Relaxed structures: Ia-3 AgSbF6(110) on Fd-3m Si(110)

2 cells of AgSbF6(110) on 6 of Si(110), with [001] along [1-1-1]; the film is strained by −1.9% and −1.9% in the plane and +2.1% along its normal. The learned potential PET-MAD placed the film on the substrate, for up to three pairs of terminations. DFT then relaxed up to 6 Å on each side of the interface, with the rest of the substrate held and the rest of the film rigid, and the same atoms of each slab alone.

The strained slab of Ia-3 AgSbF6(110) alone (24 Ag, 144 F and 24 Sb atoms), relaxed in r2SCAN+rVV10:
192
Lattice="7.6806 5.431 0 -7.6806 10.862 0 0 0 34.56" pbc="T T F"
F 1.521 9.101 6.652
F -6.159 11.818 6.651
F -1.46 6.258 7.018
F -1.461 14.406 7.017
F 3.61 2.88 7.39
F 3.609 11.024 7.393
F 1.209 6.846 8.08
F -6.474 9.561 8.08
F 7.02 6.153 8.189
F -0.661 8.869 8.189
F 4.432 5.159 8.31
F -3.249 7.874 8.311
Sb 1.215 8.719 8.446
Sb -6.466 11.434 8.445
Sb -2.603 6.065 8.475
Sb -2.604 14.212 8.475
F -2.035 4.268 8.723
Ag 1.842 4.637 8.653
F -2.035 12.415 8.724
Ag 1.842 12.783 8.652
F 3.082 8.618 8.809
F -4.598 11.335 8.807
F 1.226 2.426 8.912
F 1.226 10.572 8.914
Ag 5.069 7.343 9.039
Ag -2.612 10.059 9.039
F -1.255 6.622 9.688
F -1.255 14.77 9.688
F 3.892 3.212 9.983
F -3.789 5.926 9.982
F 2.804 6.15 10.333
F 0.935 8.345 10.295
F -4.877 8.864 10.333
F -6.748 11.06 10.293
F -0.959 2.416 10.701
F -0.96 10.563 10.701
F 0.612 4.597 10.9
F 0.612 12.743 10.9
F 5.112 5.653 11.484
F -2.568 8.369 11.485
F 3.98 8.043 11.713
F -3.699 10.759 11.714
F -1.825 4.714 11.84
F -1.825 12.86 11.84
Ag -0.466 7.264 11.948
Ag -0.467 15.411 11.948
Sb -0.367 3.518 12.118
Sb 3.433 6.27 12.117
Sb -4.248 8.986 12.117
Sb -0.367 11.665 12.118
Ag 3.514 10.363 12.203
Ag -4.167 13.079 12.203
F 1.109 2.363 12.367
F 1.11 10.509 12.367
F 2.89 4.494 12.488
F -4.79 7.21 12.488
F 1.748 6.89 12.715
F -5.933 9.606 12.715
F -1.376 2.452 13.316
F -1.376 10.598 13.316
F 0.169 4.661 13.546
F 0.169 12.807 13.546
F 5.697 4.062 13.775
F -1.984 6.778 13.775
F 4.06 6.376 13.896
F -3.621 9.091 13.896
F 2.746 9.134 14.145
F -4.934 11.849 14.145
F 0.144 0.238 14.378
F 0.144 8.384 14.378
F -2.346 4.437 14.95
F -2.346 12.584 14.95
F 3.507 3.648 15.193
F -4.174 6.363 15.193
F 0.901 2.601 15.311
F 0.901 10.747 15.311
Ag 1.526 4.882 15.579
Sb -2.316 6.235 15.568
Ag 5.369 7.596 15.573
Sb 1.504 8.961 15.57
Ag -2.311 10.312 15.573
Sb -6.177 11.677 15.57
Ag 1.526 13.029 15.579
Sb -2.316 14.381 15.568
F 2.114 7.177 15.838
F -5.566 9.892 15.838
F -0.459 6.104 15.952
F -0.459 14.25 15.952
F 5.388 5.317 16.189
F -2.293 8.032 16.189
F 2.863 9.539 16.757
F -4.818 12.254 16.757
F 0.272 0.673 17.007
F 0.272 8.82 17.007
F -1.02 3.412 17.228
F -1.02 11.558 17.228
F -2.636 5.691 17.361
F -2.636 13.837 17.361
F 2.901 5.147 17.598
F -4.779 7.862 17.598
F 4.452 7.347 17.849
F -3.228 10.062 17.849
F 1.307 2.949 18.403
F 1.307 11.095 18.403
F 0.104 5.324 18.637
F 0.104 13.47 18.637
F 1.972 7.432 18.779
F -5.709 10.147 18.779
Sb -0.395 3.531 19.02
Sb 3.45 6.259 19.036
Ag -0.392 7.606 19.033
Sb -4.231 8.975 19.036
Ag 3.439 10.309 19.026
Sb -0.395 11.677 19.02
Ag -4.242 13.025 19.026
Ag -0.391 15.753 19.033
F 4.929 5.092 19.294
F -2.751 7.808 19.294
F -0.907 1.739 19.397
F -0.907 9.886 19.397
F -2.101 4.109 19.623
F -2.101 12.255 19.623
F 2.464 5.167 20.235
F -5.216 7.883 20.235
F 4.009 7.376 20.465
F -3.672 10.092 20.465
F 1.856 1.347 20.695
F 1.856 9.493 20.695
F 0.22 3.66 20.815
F 0.22 11.807 20.815
F -1.094 6.418 21.064
F -1.094 14.565 21.064
F 3.985 2.953 21.297
F -3.696 5.669 21.297
F 1.494 7.153 21.869
F -6.186 9.868 21.869
F -0.365 0.933 22.085
F -0.365 9.079 22.085
F 4.71 5.34 22.184
F -2.97 8.055 22.184
Sb -2.345 6.279 22.476
Sb 1.488 8.951 22.481
Sb -6.193 11.667 22.481
Sb -2.345 14.425 22.476
Ag 1.694 4.884 22.576
Ag 5.356 7.619 22.561
Ag -2.325 10.335 22.561
Ag 1.694 13.03 22.576
F -1.756 4.502 22.8
F -1.756 12.648 22.8
F 3.345 8.861 22.903
F -4.336 11.577 22.903
F 1.499 2.603 23.11
F 1.499 10.749 23.11
F -1.001 6.896 23.66
F -1.001 15.043 23.66
F 4.074 3.465 23.898
F -3.606 6.181 23.898
F 2.958 6.088 24.329
F 1.15 8.415 24.272
F -4.723 8.804 24.329
F -6.531 11.13 24.272
F -1.025 2.451 24.625
F -1.025 10.598 24.625
F 0.519 4.625 24.787
F 0.519 12.771 24.787
F 5.261 5.591 25.622
F -2.419 8.306 25.622
Ag 3.182 10.194 25.601
Ag -4.499 12.909 25.601
F -1.974 4.777 25.703
F 4.023 8.001 25.728
F -3.658 10.717 25.728
F -1.974 12.923 25.703
Ag -0.389 7.086 25.949
Ag -0.389 15.232 25.949
Sb -0.494 3.596 26.051
Sb -0.494 11.743 26.051
Sb 3.526 6.202 26.153
Sb -4.154 8.917 26.153
F 1.006 2.449 26.359
F 2.981 4.399 26.405
F -4.7 7.114 26.405
F 1.006 10.596 26.359
F 1.815 6.897 26.644
F -5.865 9.613 26.644
F -1.451 2.608 27.318
F 0.05 4.872 27.344
F -1.451 10.754 27.318
F 0.05 13.019 27.344
F 4.081 6.338 27.93
F -3.6 9.053 27.93
